Relaxed structures from a DFT study of an O vacancy near the interface of Al2O3 on Si(001)

They can include metastable forms and reference structures, such as a clean host or a free molecule. Learned potentials proposed many of the starting structures, and made any amorphous part.

A periodic cell (Al54H4O92Si104, charge +2), relaxed in r2SCAN:
254
Lattice="10.8885 0 0 0 10.8885 0 0.0498 0.3116 31.9149" pbc="T T T"
O 4.113 7.119 0.043
Si 6.091 10.447 0.449
Si 8.41 2.58 0.528
Si 0.272 5.395 0.491
Si 5.178 5.958 0.523
Si 2.636 3.27 0.594
Si 3.126 8.302 0.621
Si 7.814 8.785 0.601
Si 10.747 0.441 0.659
Si 6.913 1.354 1.823
Si 9.655 4.161 1.824
Si 1.47 7.019 1.758
Si 6.88 7.005 1.81
Si 1.481 1.623 1.874
Si 4.376 9.716 1.937
Si 9.552 9.712 1.869
Si 4.14 4.397 1.952
Si 5.553 2.864 3.108
Si 8.288 5.61 3.109
Si 0.096 8.337 3.141
Si 2.905 0.211 3.156
Si 8.259 0.157 3.326
Si 0.079 2.883 3.297
Si 2.75 5.699 3.287
Si 5.596 8.302 3.328
Si 6.918 4.243 4.488
Si 9.621 6.977 4.526
Si 1.482 9.719 4.491
Si 9.625 1.523 4.649
Si 4.207 1.566 4.56
Si 1.436 4.281 4.622
Si 4.165 6.994 4.638
Si 6.931 9.666 4.678
Si 0.133 0.147 5.925
Si 2.829 2.9 5.933
Si 8.247 2.916 5.938
Si 0.071 5.641 5.949
Si 5.554 5.585 5.903
Si 2.803 8.377 5.937
Si 5.54 0.186 5.955
Si 8.302 8.302 5.974
Si 1.471 1.522 7.295
Si 6.905 1.545 7.318
Si 4.2 4.247 7.286
Si 9.608 4.271 7.308
Si 6.904 6.942 7.298
Si 1.452 6.998 7.304
Si 4.164 9.713 7.31
Si 9.666 9.687 7.301
Si 8.293 0.165 8.648
Si 0.092 2.887 8.642
Si 2.835 5.611 8.632
Si 5.537 8.327 8.64
Si 2.808 0.165 8.682
Si 5.536 2.903 8.675
Si 8.254 5.609 8.687
Si 0.105 8.346 8.685
Si 4.175 1.528 10.016
Si 9.63 1.535 10.036
Si 1.468 4.245 9.993
Si 4.189 6.955 10.015
Si 9.613 6.998 10.027
Si 6.917 9.685 9.994
Si 6.902 4.249 10.053
Si 1.446 9.697 10.066
Si 5.578 0.184 11.336
Si 0.101 5.62 11.33
Si 0.079 0.178 11.433
Si 2.802 2.865 11.373
Si 8.248 2.872 11.41
Si 5.569 5.633 11.414
Si 2.821 8.299 11.373
Si 8.241 8.335 11.408
Si 4.244 9.671 12.637
Si 4.215 4.197 12.691
Si 9.62 4.294 12.691
Si 1.442 6.937 12.734
Si 1.46 1.528 12.798
Si 6.896 1.495 12.795
Si 6.925 6.981 12.836
Si 9.546 9.73 12.786
Si 2.845 5.517 14.011
Si 0.036 8.326 14.046
Si 2.923 10.973 14.019
Si 5.545 2.878 14.135
Si 10.906 2.947 14.078
Si 5.55 8.428 14.124
Si 8.313 5.576 14.174
Si 8.18 0.158 14.259
Si 4.173 6.946 15.284
Si 1.453 9.679 15.31
Si 1.498 4.194 15.426
Si 4.169 1.486 15.473
Si 9.534 1.644 15.519
Si 6.935 4.181 15.546
Si 9.588 7.07 15.533
Si 6.774 9.735 15.737
Si 0.516 0.625 16.382
Si 2.276 2.234 16.572
Si 0.383 5.859 16.59
Si 5.776 5.885 16.614
Si 2.669 8.156 16.578
Si 8 8.149 17
Si 5.596 0.503 17.133
Si 8.058 2.706 17.101
O 6.945 6.895 17.223
O 1.539 7.009 17.296
O 6.963 1.456 17.59
O 3.549 8.863 17.73
H 0.243 0.311 17.819
H 5.052 5.33 17.776
O 10.912 5.257 18.083
O 2.62 1.995 18.152
O 8.543 8.747 18.4
O 8.543 3.262 18.548
O 5.218 0.391 18.819
Al 1.297 6.424 19.073
Al 1.664 0.966 19.18
Al 0.413 3.975 19.311
Al 4.011 8.306 19.276
O 2.007 4.734 19.448
O 1.491 10.128 19.366
Al 6.971 0.863 19.48
O 0.319 2.206 19.513
O 5.681 7.729 19.482
O 8.739 0.552 19.592
O 2.918 7.003 19.734
O 5.066 4.903 19.881
O 7.883 5.502 19.914
Al 6.249 6.14 20.028
O 0.145 7.392 20.018
Al 8.584 9.526 19.98
Al 7.848 3.712 20.202
Al 3.456 5.316 20.204
O 6.636 2.377 20.324
Al 4.273 0.274 20.481
Al 9.863 1.531 20.51
O 10.497 4.94 20.528
Al 0.723 9.039 20.451
O 6.942 10.137 20.527
O 4.254 9.415 20.632
O 2.737 1.159 20.687
Al 9.322 6.366 20.704
O 10.052 9.671 20.929
Al 5.958 8.658 21.034
O 8.264 7.923 21.074
O 9.148 2.977 21.305
O 6.023 6.735 21.727
O 5.242 0.86 21.837
O 10.886 0.895 21.812
Al 1.615 1.627 21.968
O 1.311 3.372 22.015
O 3.396 5.372 22.006
Al 6.046 2.475 22.106
O 7.002 4.035 22.109
Al 10.503 4.354 22.23
O 1.358 9.312 22.163
O 9.058 5.635 22.4
Al 10.546 10.055 22.625
Al 4.638 6.412 22.74
O 6.025 9.151 22.735
Al 8.371 8.272 22.842
Al 6.65 10.849 22.758
O 7.437 1.592 22.946
Al 2.145 4.592 22.964
Al 8.372 3.071 23.112
O 0.724 5.598 23.086
O 8.306 10.071 23.13
Al 7.273 5.53 23.192
O 3.908 7.856 23.294
O 10.091 8.282 23.269
Al 2.417 8.735 23.422
O 1.747 1.159 23.631
O 10.107 3.066 23.64
O 5.231 2.772 23.794
O 5.491 5.507 23.944
Al 0.055 6.943 24.044
O 7.609 7.17 23.985
Al 4.969 9.197 24.24
Al 0.13 1.71 24.308
O 10.404 10.925 24.252
O 2.894 3.986 24.403
O 7.952 4.294 24.42
O 3.268 9.915 24.459
O 5.825 10.853 24.453
O 1.487 7.852 24.638
Al 4.665 4.194 24.699
Al 8.757 10.609 24.794
Al 5.134 1.46 24.988
Al 2.308 0.393 25.177
O 10.232 6.128 25.41
O 3.506 1.59 25.596
Al 8.833 5.085 25.698
Al 7.283 7.723 25.672
O 5.584 8.282 25.659
O 8.305 9.216 25.745
O 8.517 1.021 25.922
O 0.954 1.938 25.864
Al 2.306 3.163 26.009
Al 1.902 8.329 26.321
O 1.48 10.143 26.385
O 5.863 2.12 26.48
O 4.44 4.41 26.464
O 1.792 4.921 26.513
O 7.67 6.151 26.474
O 9.843 4.275 26.93
O 3.369 7.395 26.879
Al 0.268 5.683 27.003
Al 7.349 1.472 27.101
Al 3.276 5.633 27.201
O 0.668 7.483 27.22
Al 5.076 8.096 27.452
Al 8.16 9.681 27.487
O 2.885 2.856 27.682
Al 4.718 2.881 27.671
O 7.143 8.279 27.728
Al 0.415 10.951 27.659
O 9.918 9.767 27.879
Al 9.643 2.995 28.08
O 7.051 10.939 28.096
O 7.925 2.678 28.212
Al 7.524 6.598 28.222
O 5.57 6.539 28.304
O 10.509 1.496 28.414
O 4.648 9.467 28.366
Al 10.573 8.175 28.518
O 9.307 6.997 28.643
O 4.472 1.374 28.809
O 0.493 5.372 28.819
O 1.804 11.035 28.847
Al 2.725 1.646 28.932
O 5.562 3.808 28.954
O 3.228 5.277 29.023
Al 5.457 10.783 29.092
O 7.919 5.222 29.303
Al 4.954 5.399 29.477
Al 7.219 3.645 29.557
O 9.941 3.568 29.738
Al 1.74 4.536 29.722
Al 9.722 5.48 29.66
O 0.599 8.649 29.839
O 1.629 2.724 29.911
Al 10.839 2.051 30.178
Al 1.475 9.999 30.294
O 5.833 10.913 30.786
O 0.461 0.432 31.021
O 5.59 5.529 31.054
H 8.286 8.723 31.13
O 7.548 3.165 31.159
O 10.26 6.11 31.189
H 3.525 3.001 31.424
O 2.729 9.635 31.374
O 1.625 4.714 31.621
O 9.8 1.954 31.849

A periodic cell (Al54H4O92Si104, charge +1, net moment 1 μB), relaxed in r2SCAN:
254
Lattice="10.8885 0 0 0 10.8885 0 0.0498 0.3116 31.9149" pbc="T T T"
O 4.1 7.104 0.049
Si 6.077 10.432 0.447
Si 8.392 2.568 0.526
Si 0.25 5.378 0.501
Si 5.166 5.941 0.524
Si 2.623 3.258 0.605
Si 3.112 8.283 0.635
Si 7.802 8.771 0.608
Si 10.731 0.433 0.664
Si 6.9 1.34 1.826
Si 9.638 4.143 1.836
Si 1.455 7.001 1.769
Si 6.869 6.988 1.815
Si 1.47 1.607 1.881
Si 4.365 9.7 1.944
Si 9.542 9.699 1.875
Si 4.131 4.383 1.96
Si 5.545 2.851 3.12
Si 8.277 5.598 3.123
Si 2.897 0.198 3.167
Si 0.087 8.325 3.154
Si 8.25 0.145 3.333
Si 0.069 2.867 3.307
Si 2.743 5.685 3.298
Si 5.588 8.287 3.337
Si 6.911 4.229 4.504
Si 9.615 6.963 4.542
Si 1.478 9.705 4.508
Si 4.199 1.552 4.574
Si 1.43 4.266 4.633
Si 9.62 1.506 4.661
Si 4.161 6.978 4.652
Si 6.926 9.651 4.687
Si 0.129 0.136 5.943
Si 2.822 2.888 5.948
Si 5.55 5.571 5.925
Si 5.538 0.172 5.967
Si 8.245 2.901 5.952
Si 0.069 5.626 5.963
Si 8.297 8.291 5.99
Si 2.803 8.363 5.955
Si 1.47 1.509 7.317
Si 6.906 1.528 7.332
Si 4.192 4.231 7.308
Si 9.61 4.252 7.325
Si 6.905 6.93 7.32
Si 1.454 6.982 7.321
Si 4.169 9.698 7.329
Si 9.664 9.673 7.321
Si 2.812 0.151 8.698
Si 8.292 0.152 8.67
Si 0.093 2.872 8.669
Si 5.534 2.88 8.687
Si 2.836 5.602 8.659
Si 8.263 5.595 8.701
Si 0.11 8.333 8.7
Si 5.542 8.316 8.668
Si 4.186 1.5 10.04
Si 1.47 4.235 10.021
Si 4.192 6.949 10.047
Si 9.624 6.982 10.044
Si 6.93 9.67 10.028
Si 9.631 1.514 10.065
Si 6.899 4.235 10.052
Si 1.456 9.683 10.08
Si 5.582 0.157 11.378
Si 2.815 2.849 11.376
Si 8.231 2.862 11.411
Si 0.115 5.621 11.361
Si 5.585 5.621 11.424
Si 2.821 8.295 11.406
Si 8.261 8.313 11.428
Si 0.094 0.152 11.451
Si 4.223 4.189 12.69
Si 9.588 4.299 12.678
Si 4.251 9.642 12.698
Si 1.484 1.509 12.797
Si 6.896 1.494 12.82
Si 1.459 6.936 12.781
Si 9.59 9.675 12.814
Si 6.939 6.967 12.857
Si 0.027 2.949 13.987
Si 2.89 5.523 14.015
Si 2.928 10.979 14.049
Si 0.067 8.292 14.137
Si 5.534 2.882 14.154
Si 8.325 5.585 14.197
Si 5.554 8.357 14.168
Si 8.206 11.016 14.22
Si 1.469 4.212 15.328
Si 9.598 1.613 15.409
Si 4.207 6.872 15.402
Si 1.545 9.629 15.379
Si 4.167 1.499 15.518
Si 6.933 4.194 15.547
Si 9.629 6.986 15.631
Si 6.816 9.708 15.693
Si 0.582 0.609 16.325
Si 2.221 2.317 16.471
Si 0.485 5.81 16.696
Si 2.684 8.058 16.683
Si 5.836 5.861 16.783
Si 8.133 2.671 16.913
Si 5.673 0.497 17.02
Si 8.033 8.152 16.992
O 1.539 6.979 17.281
O 6.92 6.975 17.336
O 7.078 1.412 17.498
H 0.168 0.408 17.765
O 3.555 8.638 17.908
H 5.258 5.25 18.039
O 0.262 5.035 18.146
O 2.2 2.435 18.157
O 8.678 3.281 18.311
O 8.563 8.793 18.384
O 5.245 0.482 18.689
Al 1.573 0.838 19.01
Al 1.049 3.673 19.094
O 1.308 10.049 19.291
Al 7.035 0.899 19.354
O 2.439 4.842 19.416
Al 3.646 8.132 19.542
O 8.808 0.605 19.635
Al 1.017 6.112 19.602
O 0.416 2.081 19.659
Al 8.039 3.678 19.894
O 7.686 5.442 19.853
O 5.202 7.239 19.858
Al 8.621 9.641 19.914
O 10.507 7.204 20.005
O 2.086 7.504 20.098
O 6.809 2.436 20.165
Al 4.387 0.241 20.301
O 6.897 10.156 20.283
O 2.799 1.005 20.411
Al 5.968 5.689 20.351
Al 0.744 8.789 20.36
Al 9.924 1.564 20.586
O 0.309 4.689 20.551
Al 8.929 6.604 20.596
O 4.321 9.412 20.57
O 5.018 4.182 20.667
Al 3.319 4.364 20.808
Al 6.003 8.63 20.887
O 10.066 9.602 20.91
O 7.944 8.055 21.047
O 9.222 3.128 21.152
O 5.279 0.955 21.663
Al 1.836 1.509 21.805
O 2.255 3.264 21.831
O 0.057 0.958 21.922
Al 6.012 2.654 21.867
O 6.119 6.442 21.959
Al 10.343 4.497 22.055
O 7.074 4.048 22.204
O 3.283 5.536 22.19
O 9.047 5.737 22.163
O 1.332 9.258 22.159
O 6.105 9.142 22.636
Al 10.569 9.954 22.585
Al 6.618 10.943 22.695
O 7.435 1.642 22.808
Al 4.631 6.416 22.879
Al 8.179 8.371 22.854
Al 8.355 3.094 23.082
Al 2.109 4.575 23.083
O 0.624 5.475 23.122
O 8.276 10.155 23.123
Al 7.188 5.538 23.23
O 9.967 8.252 23.228
O 3.961 7.939 23.262
O 10.188 3.091 23.414
Al 2.408 8.719 23.409
O 1.893 1.105 23.499
O 5.2 2.8 23.77
Al 0.197 1.641 23.984
Al 10.874 6.933 24.003
O 7.612 7.165 24.015
O 5.439 5.533 24.141
Al 4.967 9.221 24.195
O 10.46 10.861 24.209
O 5.748 10.883 24.334
O 8.062 4.337 24.398
O 2.852 3.973 24.5
O 3.224 9.87 24.513
O 1.458 7.801 24.594
Al 4.63 4.156 24.758
Al 8.809 10.61 24.774
Al 5.087 1.481 24.933
Al 2.262 0.404 25.144
O 10.22 6.174 25.434
O 3.484 1.563 25.61
O 0.929 1.914 25.639
O 5.588 8.327 25.638
Al 8.843 5.117 25.721
Al 7.279 7.728 25.69
O 8.31 9.226 25.729
O 8.489 1.015 25.885
Al 2.228 3.121 26.01
Al 1.892 8.328 26.276
O 1.442 10.137 26.378
O 5.828 2.103 26.454
O 4.413 4.378 26.526
O 1.756 4.904 26.549
O 7.645 6.141 26.483
O 3.359 7.373 26.847
O 9.845 4.288 26.941
Al 0.257 5.702 27.026
Al 7.323 1.467 27.064
Al 3.248 5.612 27.208
O 0.681 7.496 27.235
Al 5.051 8.086 27.426
Al 8.145 9.685 27.469
O 2.812 2.802 27.675
Al 4.671 2.851 27.661
O 7.143 8.27 27.704
Al 0.398 10.903 27.669
O 9.892 9.748 27.897
Al 9.634 2.979 28.055
O 7.031 10.938 28.075
O 7.915 2.665 28.182
Al 7.503 6.587 28.224
O 5.558 6.538 28.308
O 10.528 1.491 28.374
O 4.641 9.446 28.363
Al 10.558 8.157 28.529
O 9.298 6.969 28.632
O 4.44 1.352 28.806
O 0.482 5.374 28.846
Al 2.691 1.61 28.94
O 1.78 10.991 28.862
O 5.542 3.774 28.951
O 3.214 5.255 29.029
Al 5.441 10.77 29.084
O 7.897 5.205 29.302
Al 7.206 3.619 29.541
Al 4.947 5.375 29.468
O 9.923 3.543 29.718
Al 1.727 4.519 29.735
Al 9.704 5.457 29.663
O 1.611 2.702 29.926
O 0.55 8.627 29.874
Al 10.821 2.035 30.173
Al 1.443 9.971 30.315
O 5.823 10.898 30.779
O 0.433 0.416 31.02
O 5.571 5.515 31.049
O 7.541 3.143 31.144
H 8.272 8.707 31.136
O 10.226 6.079 31.201
H 3.508 2.993 31.429
O 2.706 9.612 31.385
O 1.607 4.699 31.628
O 9.787 1.946 31.847

A periodic cell (Al54H4O92Si104, charge +1, net moment 1 μB), relaxed in r2SCAN:
254
Lattice="10.8885 0 0 0 10.8885 0 0.0498 0.3116 31.9149" pbc="T T T"
O 4.11 7.104 0.049
Si 8.4 2.56 0.534
Si 0.257 5.374 0.501
Si 5.172 5.939 0.527
Si 6.085 10.428 0.457
Si 2.63 3.255 0.609
Si 3.12 8.282 0.635
Si 7.812 8.771 0.618
Si 10.739 0.421 0.671
Si 6.907 1.339 1.835
Si 9.646 4.142 1.839
Si 1.462 7.001 1.769
Si 6.876 6.987 1.819
Si 1.477 1.605 1.883
Si 4.37 9.699 1.948
Si 9.548 9.699 1.889
Si 4.137 4.384 1.965
Si 5.554 2.855 3.125
Si 8.286 5.599 3.125
Si 2.906 0.2 3.172
Si 0.098 8.326 3.159
Si 8.258 0.149 3.343
Si 0.078 2.869 3.31
Si 2.75 5.688 3.302
Si 5.596 8.289 3.341
Si 6.919 4.234 4.509
Si 9.622 6.967 4.543
Si 1.486 9.709 4.512
Si 4.208 1.557 4.576
Si 1.437 4.27 4.637
Si 9.627 1.514 4.668
Si 4.166 6.984 4.657
Si 6.931 9.656 4.692
Si 0.139 0.144 5.947
Si 5.559 5.58 5.927
Si 5.546 0.181 5.972
Si 2.834 2.895 5.95
Si 8.254 2.912 5.959
Si 0.076 5.636 5.965
Si 8.307 8.298 5.991
Si 2.81 8.371 5.96
Si 1.479 1.52 7.318
Si 6.912 1.541 7.338
Si 4.203 4.24 7.31
Si 9.617 4.27 7.33
Si 6.913 6.942 7.321
Si 1.457 6.994 7.326
Si 4.173 9.711 7.333
Si 9.671 9.684 7.322
Si 2.821 0.167 8.704
Si 8.303 0.167 8.671
Si 0.108 2.892 8.665
Si 5.545 2.897 8.696
Si 2.842 5.611 8.657
Si 8.268 5.613 8.708
Si 0.114 8.347 8.706
Si 5.551 8.33 8.666
Si 4.191 1.52 10.047
Si 1.483 4.247 10.028
Si 4.2 6.958 10.037
Si 6.935 9.688 10.026
Si 9.646 1.541 10.054
Si 6.912 4.254 10.065
Si 9.626 7.003 10.054
Si 1.46 9.699 10.084
Si 0.103 0.191 11.442
Si 5.595 0.182 11.374
Si 2.826 2.868 11.396
Si 8.259 2.883 11.415
Si 0.123 5.637 11.359
Si 5.586 5.64 11.425
Si 2.832 8.302 11.392
Si 8.259 8.339 11.434
Si 4.238 4.21 12.711
Si 9.619 4.315 12.697
Si 4.255 9.658 12.672
Si 1.484 1.533 12.816
Si 6.912 1.524 12.813
Si 1.467 6.952 12.773
Si 9.578 9.743 12.794
Si 6.931 6.987 12.859
Si 0.047 2.971 14.042
Si 2.875 5.529 14.029
Si 2.946 10.981 14.034
Si 0.072 8.355 14.062
Si 8.205 0.18 14.239
Si 5.579 2.91 14.161
Si 8.322 5.602 14.184
Si 5.548 8.397 14.164
Si 1.515 4.201 15.406
Si 4.195 6.902 15.38
Si 1.505 9.676 15.353
Si 4.202 1.509 15.472
Si 9.581 1.663 15.47
Si 9.607 7.097 15.524
Si 6.969 4.213 15.593
Si 6.803 9.757 15.697
Si 0.56 0.656 16.347
Si 2.295 2.275 16.537
Si 0.4 5.875 16.554
Si 2.675 8.123 16.637
Si 5.842 5.906 16.744
Si 8.141 2.705 17.047
Si 8.032 8.202 16.968
Si 5.663 0.527 17.061
O 1.514 7 17.338
O 6.952 6.997 17.292
O 7.054 1.452 17.558
H 0.224 0.388 17.782
O 3.56 8.761 17.821
H 5.232 5.327 17.987
O 10.844 5.257 18.023
O 2.589 2.121 18.146
O 8.566 8.833 18.355
O 8.662 3.235 18.509
O 5.267 0.43 18.737
Al 1.653 0.974 19.091
Al 1.096 6.49 19.131
Al 0.336 3.991 19.213
Al 7.039 0.852 19.403
O 1.327 10.192 19.353
O 0.359 2.244 19.544
O 1.907 4.889 19.499
Al 3.742 8.273 19.454
O 8.808 0.565 19.621
O 5.299 7.393 19.719
O 7.657 5.405 19.88
O 10.614 7.338 19.933
Al 8.641 9.561 19.945
O 2.19 7.638 19.971
Al 7.91 3.641 20.116
O 4.788 4.465 20.248
Al 5.928 5.792 20.186
O 6.692 2.343 20.284
Al 4.379 0.271 20.364
Al 0.799 8.883 20.38
O 6.941 10.129 20.382
O 2.824 1.08 20.545
Al 9.942 1.523 20.537
O 10.363 4.874 20.468
Al 9.117 6.402 20.557
O 4.33 9.448 20.606
Al 3.132 4.455 20.656
Al 6.031 8.613 20.91
O 10.088 9.63 20.938
O 8.053 7.967 21.02
O 9.126 2.945 21.319
O 5.264 0.84 21.794
O 0.11 0.958 21.848
O 2.056 3.342 21.77
Al 1.818 1.557 21.888
O 6.067 6.432 21.867
Al 6.041 2.446 22.064
O 3.232 5.519 22.141
O 6.995 3.953 22.173
Al 10.222 4.478 22.181
O 1.36 9.269 22.177
O 8.919 5.722 22.299
Al 10.593 9.97 22.591
O 6.061 9.073 22.658
Al 6.627 10.808 22.743
Al 4.604 6.371 22.809
Al 8.277 8.249 22.814
O 7.415 1.539 22.967
Al 8.335 3.005 23.128
Al 2.089 4.575 23.069
O 0.592 5.466 23.06
O 8.273 10.043 23.136
Al 7.173 5.512 23.158
O 10.031 8.227 23.238
O 3.941 7.87 23.297
Al 2.416 8.688 23.417
O 10.174 3.081 23.522
O 1.854 1.154 23.578
O 5.177 2.718 23.793
Al 10.894 6.906 24.017
O 7.577 7.138 24.002
Al 0.181 1.66 24.126
O 5.416 5.465 24.057
Al 4.964 9.148 24.209
O 10.427 10.883 24.193
O 8 4.278 24.394
O 5.769 10.797 24.405
O 2.83 3.927 24.474
O 3.228 9.851 24.504
O 1.475 7.759 24.605
Al 4.614 4.116 24.735
Al 8.784 10.561 24.774
Al 5.099 1.403 24.979
Al 2.278 0.364 25.175
O 10.221 6.106 25.409
O 3.491 1.528 25.644
Al 8.82 5.07 25.699
Al 7.273 7.694 25.673
O 5.578 8.267 25.66
O 8.316 9.179 25.748
O 0.926 1.883 25.756
O 8.501 0.968 25.903
Al 2.246 3.103 26.038
Al 1.889 8.288 26.291
O 1.438 10.099 26.379
O 5.842 2.067 26.472
O 4.403 4.34 26.502
O 1.761 4.879 26.543
O 7.652 6.117 26.479
O 9.829 4.252 26.931
O 3.352 7.348 26.867
Al 0.247 5.659 27.018
Al 7.337 1.429 27.083
Al 3.254 5.586 27.214
O 0.658 7.456 27.218
Al 5.059 8.057 27.444
Al 8.147 9.645 27.484
O 2.829 2.795 27.702
Al 4.682 2.821 27.671
O 7.133 8.242 27.731
Al 0.395 10.896 27.668
O 9.898 9.726 27.903
Al 9.631 2.959 28.068
O 7.036 10.904 28.091
O 7.914 2.637 28.196
Al 7.506 6.559 28.222
O 5.552 6.497 28.3
O 10.512 1.467 28.397
O 4.64 9.419 28.376
Al 10.561 8.132 28.526
O 9.299 6.948 28.636
O 4.444 1.324 28.814
O 0.48 5.34 28.835
O 1.779 10.98 28.858
Al 2.697 1.592 28.957
O 5.543 3.753 28.956
O 3.214 5.232 29.033
Al 5.445 10.741 29.097
O 7.899 5.181 29.302
Al 7.207 3.598 29.549
Al 4.944 5.352 29.477
O 9.922 3.528 29.728
Al 1.725 4.497 29.738
Al 9.705 5.439 29.666
O 1.609 2.681 29.937
O 0.579 8.598 29.855
Al 10.818 2.015 30.183
Al 1.446 9.954 30.311
O 5.829 10.886 30.789
O 0.432 0.393 31.025
O 5.574 5.506 31.054
H 8.289 8.714 31.145
O 7.545 3.131 31.154
O 10.238 6.071 31.196
H 3.517 2.994 31.431
O 2.713 9.609 31.383
O 1.613 4.692 31.629
O 9.794 1.935 31.855
